Relaxed structures from a DFT study of these cases:
- a 2-atom Mo cluster on hydroxylated monoclinic HfO2(-111), with 2.3 terminal OH and 2.3 bridging OH per nm²
- a single Mo adatom on hydroxylated monoclinic HfO2(-111), with 2.3 terminal OH and 2.3 bridging OH per nm²
- a 3-atom Mo cluster on hydroxylated monoclinic HfO2(-111), with 2.3 terminal OH and 2.3 bridging OH per nm²
- a 4-atom Mo cluster on hydroxylated monoclinic HfO2(-111), with 2.3 terminal OH and 2.3 bridging OH per nm²
- a 5-atom Mo cluster on hydroxylated monoclinic HfO2(-111), with 2.3 terminal OH and 2.3 bridging OH per nm²
- a 6-atom Mo cluster on hydroxylated monoclinic HfO2(-111), with 2.3 terminal OH and 2.3 bridging OH per nm²

They can include metastable forms and reference structures, such as a clean host or a free molecule. Learned potentials proposed many of the starting structures, and made any amorphous part.

A slab (H12Hf36Mo3O78), relaxed in r2SCAN+rVV10 with the first 45 atoms held:
129
Lattice="11.8704 0 0 -4.9449 11.0328 0 0 0 29.8" pbc="T T F"
H 5.752 0.768 2.002
H 0.146 4.445 2.002
H 6.412 8.123 2.002
O 6.536 0.736 2.554
O 0.931 4.414 2.554
O 7.197 8.091 2.554
H 7.313 2.318 2.788
H 1.708 5.995 2.788
H -3.897 9.673 2.788
O 7.826 3.063 3.194
O 2.221 6.74 3.194
O -3.384 10.418 3.194
O 10.59 0.437 3.717
O 4.985 4.115 3.717
O -0.62 7.792 3.717
O 4.18 0.523 3.891
O -1.425 4.201 3.891
O 4.84 7.878 3.891
O 1.743 1.993 4.308
Hf 9.5 2.306 4.263
O 8.008 5.67 4.308
Hf 3.895 5.984 4.263
O 2.403 9.348 4.308
Hf -1.71 9.662 4.263
Hf 6.26 0.164 4.484
O 8.253 0.694 4.527
Hf 3.756 2.563 4.467
Hf 0.655 3.842 4.484
O 2.648 4.372 4.527
Hf -1.849 6.241 4.467
Hf 6.92 7.519 4.484
O -2.957 8.05 4.527
Hf 4.416 9.918 4.467
Hf 0.508 0.409 4.787
Hf 6.773 4.087 4.787
Hf 1.168 7.764 4.787
O 5.818 2.115 5.187
O 0.212 5.793 5.187
O 6.478 9.47 5.187
O -0.556 2.245 5.378
O 5.71 5.923 5.378
O 0.105 9.6 5.378
O 8.502 3.201 5.728
O 2.897 6.879 5.728
O -2.708 10.556 5.728
O 3.719 2.781 6.426
O -1.908 6.46 6.437
O 4.361 10.133 6.438
O 6.628 0.151 6.812
O 1.003 3.841 6.783
O 7.279 7.516 6.796
O 6.479 3.978 6.947
O 0.856 7.653 6.935
O 0.199 0.295 6.957
Hf 5.497 1.972 7.287
Hf -0.12 5.661 7.293
Hf 6.142 9.341 7.311
Hf 6.004 5.969 7.548
Hf 0.39 9.634 7.55
O 4.226 0.411 7.586
Hf -0.282 2.291 7.585
O -1.392 4.094 7.575
O 4.878 7.758 7.578
O 9.625 1.674 7.721
O 4.033 5.362 7.688
Hf 2.905 7.173 7.748
O -1.59 9.032 7.676
Hf -2.698 10.841 7.731
Hf 8.525 3.51 7.751
Hf 8.387 0.084 8.027
Hf 2.761 3.818 7.951
Hf -2.852 7.475 8.005
O 1.806 1.812 8.279
O 8.031 5.49 8.349
O 2.407 9.131 8.349
O 7.242 1.959 8.533
O 1.62 5.638 8.504
O -3.976 9.308 8.54
O 4.55 2.979 8.835
O -1.071 6.657 8.868
O 5.157 10.236 8.886
O -0.226 2.631 9.593
O 6.017 6.302 9.588
O 0.351 9.884 9.591
O 8.824 3.602 9.927
O 3.207 7.183 9.906
O -2.351 10.896 9.876
O 2.456 3.692 10.041
O -3.191 7.371 10.119
O 3.008 10.956 10.119
Hf 1.524 1.725 10.361
Hf 7.766 5.375 10.503
Hf 2.133 9.016 10.495
O 0.217 0.162 10.694
Hf 7.579 1.97 10.685
O 5.602 1.395 10.804
Hf 4.49 3.224 10.789
Hf 1.97 5.609 10.804
Hf -1.114 6.89 10.834
Hf -3.593 9.373 10.782
O 6.495 3.783 10.933
O -0.007 5.091 10.874
Hf 5.139 10.522 10.923
O 9.614 1.519 11.037
O 0.901 7.449 11.006
O 6.345 8.745 11.038
Hf 4.999 7.135 11.07
Hf -0.603 10.829 11.059
Hf -1.294 3.471 11.197
O 4.067 5.255 11.41
O -1.605 8.921 11.45
O 3.276 1.671 11.531
O -2.363 5.398 11.601
O 3.896 8.928 11.577
O 0.694 2.741 12.069
O 1.067 10.025 12.124
O 6.639 6.256 12.151
H 1.166 3.549 12.495
H 1.638 10.681 12.558
O 1.781 4.94 12.74
O 7.518 1.499 12.757
H 7.132 6.747 12.813
O -3.713 10.126 12.789
Mo 0.179 0.999 13.146
Mo 9.615 1.508 13.297
H 2.591 4.897 13.255
H 6.872 1.834 13.385
H -3.142 9.797 13.49
Mo 11.148 1.563 15.013

A slab (H12Hf36Mo3O78, net moment 2 μB), relaxed in r2SCAN+rVV10 with the first 45 atoms held:
129
Lattice="11.8704 0 0 -4.9449 11.0328 0 0 0 29.8" pbc="T T F"
H 5.752 0.768 2.002
H 0.146 4.445 2.002
H 6.412 8.123 2.002
O 6.536 0.736 2.554
O 0.931 4.414 2.554
O 7.197 8.091 2.554
H 7.313 2.318 2.788
H 1.708 5.995 2.788
H -3.897 9.673 2.788
O 7.826 3.063 3.194
O 2.221 6.74 3.194
O -3.384 10.418 3.194
O 10.59 0.437 3.717
O 4.985 4.115 3.717
O -0.62 7.792 3.717
O 4.18 0.523 3.891
O -1.425 4.201 3.891
O 4.84 7.878 3.891
O 1.743 1.993 4.308
Hf 9.5 2.306 4.263
O 8.008 5.67 4.308
Hf 3.895 5.984 4.263
O 2.403 9.348 4.308
Hf -1.71 9.662 4.263
Hf 6.26 0.164 4.484
O 8.253 0.694 4.527
Hf 3.756 2.563 4.467
Hf 0.655 3.842 4.484
O 2.648 4.372 4.527
Hf -1.849 6.241 4.467
Hf 6.92 7.519 4.484
O -2.957 8.05 4.527
Hf 4.416 9.918 4.467
Hf 0.508 0.409 4.787
Hf 6.773 4.087 4.787
Hf 1.168 7.764 4.787
O 5.818 2.115 5.187
O 0.212 5.793 5.187
O 6.478 9.47 5.187
O -0.556 2.245 5.378
O 5.71 5.923 5.378
O 0.105 9.6 5.378
O 8.502 3.201 5.728
O 2.897 6.879 5.728
O -2.708 10.556 5.728
O 3.687 2.769 6.431
O -1.888 6.456 6.443
O 4.368 10.143 6.425
O 6.61 0.157 6.786
O 1.023 3.847 6.813
O 7.282 7.504 6.794
O 0.198 0.299 6.934
O 6.471 3.99 6.947
O 0.867 7.641 6.955
Hf 5.47 1.989 7.306
Hf -0.1 5.654 7.302
Hf 6.156 9.335 7.289
Hf -0.269 2.291 7.534
Hf 0.392 9.638 7.547
O 4.217 0.393 7.594
O -1.382 4.097 7.572
Hf 5.987 5.97 7.581
O 4.873 7.778 7.555
O 9.633 1.694 7.691
Hf 8.511 3.516 7.746
O 4.014 5.365 7.707
Hf 2.915 7.183 7.743
O -1.578 9.013 7.698
Hf -2.697 10.834 7.751
Hf 8.361 0.133 7.957
Hf 2.787 3.777 8.033
Hf -2.851 7.463 7.995
O 1.739 1.774 8.345
O 2.433 9.176 8.321
O 8.03 5.487 8.359
O 7.242 1.97 8.499
O -3.982 9.303 8.508
O 1.639 5.633 8.598
O 4.513 2.932 8.842
O 5.197 10.349 8.837
O -1.059 6.593 8.898
O -0.279 2.63 9.582
O 6 6.341 9.593
O 0.383 9.88 9.585
O 8.848 3.541 9.899
O 3.245 7.281 9.874
O -2.39 10.861 9.911
O 8.029 0.028 10.06
O 2.395 3.617 10.121
O -3.168 7.363 10.097
Hf 1.448 1.674 10.459
Hf 7.7 5.403 10.488
Hf 2.152 9.065 10.461
Hf 7.588 1.974 10.725
O 5.604 1.328 10.75
O 6.519 3.786 10.817
Hf 2.063 5.672 10.781
Hf -1.093 6.899 10.847
O 6.24 8.79 10.81
Hf -3.63 9.285 10.812
Hf 5.15 10.618 10.789
O 0.227 0.116 10.946
Hf 4.497 3.146 10.922
O 0.919 7.475 10.927
Hf -1.259 3.495 11.073
O 0.101 5.107 11.112
Hf 4.942 7.242 11.134
Hf -0.596 10.78 11.083
O 4.152 5.205 11.158
O 9.616 1.615 11.444
O -1.534 8.9 11.442
O -2.348 5.344 11.55
O 3.915 9.148 11.562
O 3.155 1.495 11.654
O 0.393 2.616 12.129
O 6.641 6.379 12.132
O 1.114 10 12.122
H 0.979 3.269 12.565
O 3.171 6.763 12.584
H 7.164 7.1 12.56
H 1.582 10.705 12.598
O 7.238 1.754 12.814
O -3.892 8.736 12.751
H 2.754 7.453 13.112
Mo 3.723 4.652 13.19
H 8.054 1.688 13.325
H -3.093 8.702 13.284
Mo 3.428 2.307 13.635
Mo 5.458 2.871 13.666

A slab (H12Hf36Mo3O78), relaxed in r2SCAN+rVV10 with the first 45 atoms held:
129
Lattice="11.8704 0 0 -4.9449 11.0328 0 0 0 29.8" pbc="T T F"
H 5.752 0.768 2.002
H 0.146 4.445 2.002
H 6.412 8.123 2.002
O 6.536 0.736 2.554
O 0.931 4.414 2.554
O 7.197 8.091 2.554
H 7.313 2.318 2.788
H 1.708 5.995 2.788
H -3.897 9.673 2.788
O 7.826 3.063 3.194
O 2.221 6.74 3.194
O -3.384 10.418 3.194
O 10.59 0.437 3.717
O 4.985 4.115 3.717
O -0.62 7.792 3.717
O 4.18 0.523 3.891
O -1.425 4.201 3.891
O 4.84 7.878 3.891
O 1.743 1.993 4.308
Hf 9.5 2.306 4.263
O 8.008 5.67 4.308
Hf 3.895 5.984 4.263
O 2.403 9.348 4.308
Hf -1.71 9.662 4.263
Hf 6.26 0.164 4.484
O 8.253 0.694 4.527
Hf 3.756 2.563 4.467
Hf 0.655 3.842 4.484
O 2.648 4.372 4.527
Hf -1.849 6.241 4.467
Hf 6.92 7.519 4.484
O -2.957 8.05 4.527
Hf 4.416 9.918 4.467
Hf 0.508 0.409 4.787
Hf 6.773 4.087 4.787
Hf 1.168 7.764 4.787
O 5.818 2.115 5.187
O 0.212 5.793 5.187
O 6.478 9.47 5.187
O -0.556 2.245 5.378
O 5.71 5.923 5.378
O 0.105 9.6 5.378
O 8.502 3.201 5.728
O 2.897 6.879 5.728
O -2.708 10.556 5.728
O 3.719 2.781 6.427
O -1.906 6.461 6.437
O 4.36 10.133 6.436
O 6.627 0.151 6.81
O 1.004 3.84 6.786
O 7.28 7.516 6.794
O 6.479 3.978 6.945
O 0.856 7.652 6.935
O 0.2 0.296 6.958
Hf 5.497 1.973 7.288
Hf -0.12 5.662 7.295
Hf 6.144 9.34 7.31
Hf 6.004 5.968 7.543
Hf 0.39 9.633 7.55
O 4.226 0.411 7.59
Hf -0.281 2.291 7.588
O -1.392 4.093 7.578
O 4.877 7.759 7.577
O 9.624 1.675 7.721
O 4.032 5.361 7.686
Hf 2.905 7.171 7.747
O -1.589 9.032 7.675
Hf -2.699 10.839 7.734
Hf 8.525 3.508 7.751
Hf 8.383 0.085 8.023
Hf 2.761 3.816 7.953
Hf -2.852 7.475 8.005
O 1.808 1.812 8.283
O 8.036 5.49 8.346
O 2.409 9.129 8.35
O 7.239 1.96 8.535
O 1.62 5.636 8.507
O -3.975 9.306 8.538
O 4.56 2.99 8.837
O -1.071 6.658 8.87
O 5.158 10.243 8.88
O -0.228 2.627 9.594
O 6.02 6.298 9.577
O 0.351 9.881 9.59
O 8.806 3.598 9.926
O 3.208 7.175 9.908
O -2.356 10.89 9.881
O 2.461 3.69 10.046
O -3.194 7.364 10.121
O 3.009 10.957 10.113
Hf 1.517 1.721 10.366
Hf 7.769 5.383 10.499
Hf 2.131 9.014 10.495
O 0.213 0.157 10.694
Hf 7.577 1.967 10.689
O 5.599 1.393 10.796
Hf 4.49 3.216 10.792
Hf 1.969 5.606 10.808
Hf -1.115 6.886 10.838
Hf -3.6 9.364 10.795
O -0.002 5.086 10.868
Hf 5.136 10.518 10.908
O 9.612 1.516 11.045
O 6.499 3.782 11
O 0.902 7.446 11.01
O 6.335 8.734 10.99
Hf 4.997 7.136 11.056
Hf -0.607 10.821 11.058
Hf -1.297 3.47 11.203
O 4.073 5.253 11.437
O -1.601 8.915 11.447
O 3.277 1.669 11.533
O -2.354 5.381 11.587
O 3.894 8.935 11.573
O 0.688 2.739 12.069
O 6.644 6.292 12.148
O 1.067 10.024 12.12
H 1.161 3.551 12.495
H 1.642 10.684 12.543
O 1.771 4.928 12.743
O 7.511 1.448 12.756
H 6.462 5.611 12.802
O -3.729 10.132 12.785
Mo 0.162 1.001 13.155
Mo 9.605 1.52 13.304
H 2.577 4.884 13.264
H 6.854 1.758 13.385
H -3.23 9.732 13.504
Mo 11.128 1.583 15.018

A slab (H12Hf36Mo3O78), relaxed in r2SCAN+rVV10 with the first 45 atoms held:
129
Lattice="11.8704 0 0 -4.9449 11.0328 0 0 0 29.8" pbc="T T F"
H 5.752 0.768 2.002
H 0.146 4.445 2.002
H 6.412 8.123 2.002
O 6.536 0.736 2.554
O 0.931 4.414 2.554
O 7.197 8.091 2.554
H 7.313 2.318 2.788
H 1.708 5.995 2.788
H -3.897 9.673 2.788
O 7.826 3.063 3.194
O 2.221 6.74 3.194
O -3.384 10.418 3.194
O 10.59 0.437 3.717
O 4.985 4.115 3.717
O -0.62 7.792 3.717
O 4.18 0.523 3.891
O -1.425 4.201 3.891
O 4.84 7.878 3.891
O 1.743 1.993 4.308
Hf 9.5 2.306 4.263
O 8.008 5.67 4.308
Hf 3.895 5.984 4.263
O 2.403 9.348 4.308
Hf -1.71 9.662 4.263
Hf 6.26 0.164 4.484
O 8.253 0.694 4.527
Hf 3.756 2.563 4.467
Hf 0.655 3.842 4.484
O 2.648 4.372 4.527
Hf -1.849 6.241 4.467
Hf 6.92 7.519 4.484
O -2.957 8.05 4.527
Hf 4.416 9.918 4.467
Hf 0.508 0.409 4.787
Hf 6.773 4.087 4.787
Hf 1.168 7.764 4.787
O 5.818 2.115 5.187
O 0.212 5.793 5.187
O 6.478 9.47 5.187
O -0.556 2.245 5.378
O 5.71 5.923 5.378
O 0.105 9.6 5.378
O 8.502 3.201 5.728
O 2.897 6.879 5.728
O -2.708 10.556 5.728
O 3.708 2.792 6.431
O -1.921 6.451 6.431
O 4.37 10.122 6.436
O 6.615 0.148 6.782
O 1.01 3.836 6.797
O 7.284 7.509 6.808
O 0.209 0.29 6.949
O 6.472 3.987 6.941
O 0.866 7.658 6.945
Hf 5.49 1.984 7.293
Hf -0.142 5.668 7.324
Hf 6.164 9.326 7.297
Hf -0.265 2.281 7.544
Hf 0.391 9.635 7.543
O 4.217 0.421 7.584
O -1.387 4.07 7.589
Hf 6.002 5.965 7.558
O 4.888 7.769 7.605
O 9.63 1.668 7.683
Hf 8.512 3.493 7.749
O 4.025 5.369 7.689
Hf 2.91 7.18 7.75
O -1.586 9.04 7.706
Hf -2.695 10.853 7.745
Hf 8.363 0.118 7.975
Hf 2.753 3.807 7.978
Hf -2.817 7.448 8.032
O 1.793 1.809 8.326
O 2.435 9.158 8.345
O 8.021 5.472 8.379
O 7.231 1.95 8.489
O 1.635 5.644 8.531
O -3.979 9.306 8.562
O 4.538 3.011 8.849
O -1.114 6.598 8.841
O 5.203 10.307 8.867
O -0.256 2.513 9.57
O 5.987 6.25 9.616
O 0.396 9.967 9.558
O 8.811 3.497 9.893
O 3.241 7.21 9.914
O -2.401 10.922 9.901
O 8.036 0.004 10.075
O 2.423 3.687 10.094
O -3.196 7.349 10.174
Hf 1.49 1.693 10.47
Hf 7.774 5.346 10.518
Hf 2.14 9.075 10.482
O 5.606 1.451 10.734
Hf 7.592 1.944 10.795
Hf 4.492 3.252 10.809
O -0.011 5.029 10.758
Hf 1.948 5.646 10.764
O 0.92 7.501 10.839
Hf -3.617 9.334 10.784
Hf 5.148 10.575 10.818
O 0.24 0.107 10.95
Hf -1.102 6.995 10.943
O 6.5 3.797 10.96
O 6.286 8.764 10.956
Hf -0.58 10.907 11.02
Hf -1.272 3.411 11.06
Hf 4.998 7.141 11.075
O 9.662 1.538 11.42
O -1.543 9.083 11.425
O 3.957 5.278 11.489
O 3.276 1.705 11.564
O 9.507 5.154 11.64
O 3.912 9.026 11.573
O 0.451 2.614 12.106
O 6.665 6.284 12.134
O 1.078 10.1 12.079
H 1.595 10.828 12.51
H 0.942 3.247 12.647
O 7.293 1.39 12.726
H 7.225 6.659 12.831
O 1.383 5.393 12.862
O -3.628 9.105 12.912
Mo -0.757 5.677 13.107
H 8.061 1.391 13.303
H 7.427 9.137 13.417
Mo -1.89 7.994 13.512
H 2.009 5.543 13.577
Mo -1.722 6.5 14.993

A slab (H12Hf36Mo3O78, net moment 2 μB), relaxed in PBEsol with the first 45 atoms held:
129
Lattice="11.8704 0 0 -4.9449 11.0328 0 0 0 29.8" pbc="T T F"
H 5.752 0.768 2.002
H 0.146 4.445 2.002
H 6.412 8.123 2.002
O 6.536 0.736 2.554
O 0.931 4.414 2.554
O 7.197 8.091 2.554
H 7.313 2.318 2.788
H 1.708 5.995 2.788
H -3.897 9.673 2.788
O 7.826 3.063 3.194
O 2.221 6.74 3.194
O -3.384 10.418 3.194
O 10.59 0.437 3.717
O 4.985 4.115 3.717
O -0.62 7.792 3.717
O 4.18 0.523 3.891
O -1.425 4.201 3.891
O 4.84 7.878 3.891
O 1.743 1.993 4.308
Hf 9.5 2.306 4.263
O 8.008 5.67 4.308
Hf 3.895 5.984 4.263
O 2.403 9.348 4.308
Hf -1.71 9.662 4.263
Hf 6.26 0.164 4.484
O 8.253 0.694 4.527
Hf 3.756 2.563 4.467
Hf 0.655 3.842 4.484
O 2.648 4.372 4.527
Hf -1.849 6.241 4.467
Hf 6.92 7.519 4.484
O -2.957 8.05 4.527
Hf 4.416 9.918 4.467
Hf 0.508 0.409 4.787
Hf 6.773 4.087 4.787
Hf 1.168 7.764 4.787
O 5.818 2.115 5.187
O 0.212 5.793 5.187
O 6.478 9.47 5.187
O -0.556 2.245 5.378
O 5.71 5.923 5.378
O 0.105 9.6 5.378
O 8.502 3.201 5.728
O 2.897 6.879 5.728
O -2.708 10.556 5.728
O 3.687 2.772 6.43
O -1.887 6.458 6.442
O 4.368 10.147 6.426
O 6.61 0.159 6.788
O 1.023 3.849 6.814
O 7.281 7.508 6.794
O 0.201 0.299 6.932
O 6.475 3.991 6.944
O 0.87 7.643 6.952
Hf 5.469 1.986 7.299
Hf -0.1 5.651 7.296
Hf 6.154 9.332 7.283
Hf -0.267 2.295 7.532
Hf 0.395 9.641 7.546
O 4.215 0.393 7.59
O -1.385 4.097 7.57
Hf 5.989 5.974 7.58
O 4.87 7.779 7.553
O 9.635 1.697 7.695
Hf 8.506 3.515 7.748
O 4.017 5.369 7.71
Hf 2.911 7.181 7.744
O -1.578 9.017 7.702
Hf -2.701 10.834 7.75
Hf 8.362 0.138 7.962
Hf 2.789 3.783 8.038
Hf -2.849 7.467 7.994
O 1.733 1.776 8.346
O 2.431 9.177 8.325
O 8.026 5.489 8.36
O 7.241 1.968 8.5
O -3.983 9.302 8.51
O 1.639 5.632 8.596
O 4.515 2.934 8.833
O 5.196 10.345 8.835
O -1.055 6.598 8.89
O -0.283 2.633 9.582
O 5.997 6.349 9.589
O 0.379 9.881 9.583
O 8.844 3.543 9.901
O 3.239 7.28 9.876
O -2.395 10.865 9.912
O 8.033 0.028 10.062
O 2.397 3.617 10.123
O -3.162 7.366 10.088
Hf 1.444 1.675 10.458
Hf 7.696 5.408 10.488
Hf 2.148 9.066 10.462
O 5.604 1.325 10.743
Hf 7.59 1.978 10.726
O 6.52 3.786 10.825
Hf 2.063 5.679 10.782
Hf -1.095 6.898 10.837
O 6.239 8.8 10.804
Hf -3.629 9.288 10.799
Hf 5.146 10.616 10.786
Hf 4.498 3.137 10.913
O 0.918 7.48 10.941
O 0.223 0.116 10.955
Hf -1.258 3.498 11.073
O 0.101 5.114 11.107
O 4.158 5.205 11.149
Hf 4.948 7.243 11.137
Hf -0.595 10.778 11.086
O -1.54 8.903 11.445
O 9.608 1.621 11.453
O -2.343 5.348 11.537
O 3.914 9.141 11.559
O 3.154 1.491 11.659
O 0.396 2.626 12.122
O 6.658 6.406 12.115
O 1.121 10.023 12.119
H 7.195 7.175 12.511
H 1.007 3.284 12.554
O 3.176 6.739 12.585
H 1.587 10.779 12.55
O 7.979 8.646 12.721
O 7.209 1.701 12.812
Mo 3.75 4.644 13.142
H 2.748 7.427 13.125
H -3.066 8.585 13.229
H 8.039 1.65 13.323
Mo 3.426 2.333 13.606
Mo 5.465 2.885 13.639

A slab (H12Hf36Mo3O78, net moment 2 μB), relaxed in rev-vdW-DF2 with the first 45 atoms held:
129
Lattice="11.8704 0 0 -4.9449 11.0328 0 0 0 29.8" pbc="T T F"
H 5.752 0.768 2.002
H 0.146 4.445 2.002
H 6.412 8.123 2.002
O 6.536 0.736 2.554
O 0.931 4.414 2.554
O 7.197 8.091 2.554
H 7.313 2.318 2.788
H 1.708 5.995 2.788
H -3.897 9.673 2.788
O 7.826 3.063 3.194
O 2.221 6.74 3.194
O -3.384 10.418 3.194
O 10.59 0.437 3.717
O 4.985 4.115 3.717
O -0.62 7.792 3.717
O 4.18 0.523 3.891
O -1.425 4.201 3.891
O 4.84 7.878 3.891
O 1.743 1.993 4.308
Hf 9.5 2.306 4.263
O 8.008 5.67 4.308
Hf 3.895 5.984 4.263
O 2.403 9.348 4.308
Hf -1.71 9.662 4.263
Hf 6.26 0.164 4.484
O 8.253 0.694 4.527
Hf 3.756 2.563 4.467
Hf 0.655 3.842 4.484
O 2.648 4.372 4.527
Hf -1.849 6.241 4.467
Hf 6.92 7.519 4.484
O -2.957 8.05 4.527
Hf 4.416 9.918 4.467
Hf 0.508 0.409 4.787
Hf 6.773 4.087 4.787
Hf 1.168 7.764 4.787
O 5.818 2.115 5.187
O 0.212 5.793 5.187
O 6.478 9.47 5.187
O -0.556 2.245 5.378
O 5.71 5.923 5.378
O 0.105 9.6 5.378
O 8.502 3.201 5.728
O 2.897 6.879 5.728
O -2.708 10.556 5.728
O 3.682 2.769 6.447
O 4.363 10.143 6.44
O -1.893 6.455 6.457
O 6.613 0.158 6.801
O 1.028 3.847 6.83
O 7.285 7.503 6.81
O 0.198 0.296 6.95
O 6.47 3.986 6.963
O 0.867 7.637 6.972
Hf 5.469 1.989 7.322
Hf -0.101 5.653 7.319
Hf 6.156 9.334 7.304
O 4.213 0.392 7.614
Hf -0.267 2.29 7.558
O -1.387 4.094 7.594
Hf 5.989 5.969 7.61
O 4.869 7.776 7.577
Hf 0.394 9.637 7.571
O 9.632 1.689 7.708
O 4.013 5.359 7.726
O -1.578 9.007 7.715
Hf 8.504 3.507 7.766
Hf 2.909 7.175 7.763
Hf -2.703 10.826 7.77
Hf 8.36 0.127 7.991
Hf -2.853 7.457 8.028
Hf 2.786 3.769 8.07
O 1.738 1.77 8.379
O 8.028 5.481 8.393
O 2.432 9.171 8.354
O 7.235 1.962 8.539
O -3.987 9.296 8.544
O 1.634 5.624 8.636
O 4.517 2.925 8.882
O -1.056 6.588 8.935
O 5.203 10.345 8.873
O -0.288 2.618 9.624
O 5.991 6.328 9.634
O 0.375 9.872 9.623
O 8.848 3.534 9.939
O 3.247 7.276 9.913
O -2.388 10.852 9.949
O 8.028 0.019 10.106
O -3.169 7.356 10.143
O 2.393 3.606 10.177
Hf 1.449 1.663 10.509
Hf 7.697 5.393 10.537
Hf 2.151 9.058 10.508
O 5.604 1.314 10.808
Hf 7.588 1.966 10.787
Hf 2.061 5.668 10.834
Hf 5.147 10.607 10.839
O 6.514 3.776 10.883
Hf -1.098 6.885 10.897
O 6.24 8.778 10.859
Hf -3.63 9.277 10.874
O 0.225 0.107 11.015
Hf 4.491 3.126 10.979
O 0.914 7.472 10.983
Hf -1.26 3.482 11.135
Hf -0.598 10.762 11.144
O 0.099 5.098 11.167
O 4.153 5.195 11.217
Hf 4.94 7.23 11.199
O 9.611 1.605 11.514
O -1.539 8.888 11.515
O -2.354 5.331 11.619
O 3.912 9.138 11.631
O 3.151 1.472 11.73
O 0.397 2.606 12.194
O 6.646 6.37 12.195
O 1.119 9.992 12.19
H 0.993 3.26 12.643
H 7.175 7.105 12.626
O 3.152 6.741 12.653
H 1.595 10.716 12.655
O -3.907 8.716 12.822
O 7.231 1.724 12.89
Mo 3.734 4.631 13.241
H 2.723 7.432 13.189
H 8.057 1.663 13.405
H -3.104 8.681 13.366
Mo 3.43 2.298 13.717
Mo 5.467 2.885 13.756

A slab (H12Hf36Mo3O78), relaxed in PBEsol with the first 45 atoms held:
129
Lattice="11.8704 0 0 -4.9449 11.0328 0 0 0 29.8" pbc="T T F"
H 5.752 0.768 2.002
H 0.146 4.445 2.002
H 6.412 8.123 2.002
O 6.536 0.736 2.554
O 0.931 4.414 2.554
O 7.197 8.091 2.554
H 7.313 2.318 2.788
H 1.708 5.995 2.788
H -3.897 9.673 2.788
O 7.826 3.063 3.194
O 2.221 6.74 3.194
O -3.384 10.418 3.194
O 10.59 0.437 3.717
O 4.985 4.115 3.717
O -0.62 7.792 3.717
O 4.18 0.523 3.891
O -1.425 4.201 3.891
O 4.84 7.878 3.891
O 1.743 1.993 4.308
Hf 9.5 2.306 4.263
O 8.008 5.67 4.308
Hf 3.895 5.984 4.263
O 2.403 9.348 4.308
Hf -1.71 9.662 4.263
Hf 6.26 0.164 4.484
O 8.253 0.694 4.527
Hf 3.756 2.563 4.467
Hf 0.655 3.842 4.484
O 2.648 4.372 4.527
Hf -1.849 6.241 4.467
Hf 6.92 7.519 4.484
O -2.957 8.05 4.527
Hf 4.416 9.918 4.467
Hf 0.508 0.409 4.787
Hf 6.773 4.087 4.787
Hf 1.168 7.764 4.787
O 5.818 2.115 5.187
O 0.212 5.793 5.187
O 6.478 9.47 5.187
O -0.556 2.245 5.378
O 5.71 5.923 5.378
O 0.105 9.6 5.378
O 8.502 3.201 5.728
O 2.897 6.879 5.728
O -2.708 10.556 5.728
O 3.724 2.781 6.426
O -1.903 6.473 6.438
O 4.36 10.137 6.436
O 6.63 0.155 6.813
O 1.008 3.857 6.784
O 7.279 7.52 6.797
O 6.481 3.979 6.946
O 0.862 7.65 6.935
O 0.202 0.295 6.954
Hf 5.508 1.966 7.284
Hf -0.131 5.661 7.287
Hf 6.144 9.34 7.3
O -1.398 4.096 7.548
Hf 6.006 5.97 7.546
Hf 0.391 9.638 7.547
O 4.224 0.413 7.582
Hf -0.278 2.298 7.579
O 4.874 7.758 7.569
O 9.627 1.678 7.724
O 4.025 5.364 7.694
Hf 2.905 7.178 7.742
O -1.589 9.036 7.686
Hf -2.704 10.846 7.74
Hf 8.518 3.506 7.758
Hf 2.763 3.805 7.949
Hf 8.384 0.098 8.036
Hf -2.856 7.483 8.015
O 1.8 1.818 8.279
O 8.028 5.499 8.35
O 2.402 9.134 8.352
O 1.613 5.638 8.534
O -3.979 9.307 8.545
O 7.243 1.958 8.551
O 4.562 2.981 8.828
O -1.074 6.652 8.873
O 5.152 10.233 8.871
O -0.233 2.659 9.569
O 6.008 6.285 9.582
O 0.347 9.895 9.582
O 8.817 3.615 9.907
O 3.209 7.179 9.895
O -2.369 10.9 9.889
O 2.47 3.693 10.041
O -3.196 7.37 10.128
O 3.016 10.959 10.124
Hf 1.487 1.743 10.392
Hf 7.782 5.377 10.507
Hf 2.125 9.03 10.497
O 0.197 0.144 10.702
Hf 7.609 1.992 10.729
Hf 1.963 5.624 10.72
O 5.607 1.407 10.815
Hf 4.496 3.201 10.777
Hf -1.122 6.896 10.838
Hf -3.597 9.378 10.801
O 0.01 5.111 10.916
Hf 5.129 10.49 10.89
O 9.663 1.499 10.984
O 6.494 3.785 11.021
O 0.909 7.449 11.019
O 6.34 8.718 11.013
Hf 4.995 7.128 11.063
Hf -0.604 10.835 11.052
Hf -1.286 3.452 11.216
O 3.28 1.683 11.529
O 4.015 5.262 11.478
O -1.613 8.929 11.459
O -2.344 5.401 11.59
O 3.89 8.919 11.571
O 0.634 2.709 12.031
O 1.059 10.033 12.103
O 6.611 6.259 12.16
H 1.646 10.753 12.472
H 1.282 3.883 12.607
H 6.367 5.503 12.721
O 7.471 1.197 12.755
O 1.771 4.812 12.762
O -3.752 10.186 12.796
Mo 0.111 1.03 13.112
H 2.665 4.643 13.111
Mo 9.541 1.517 13.172
H 6.879 1.595 13.418
H -3.26 9.782 13.529
Mo 11.067 1.639 14.924
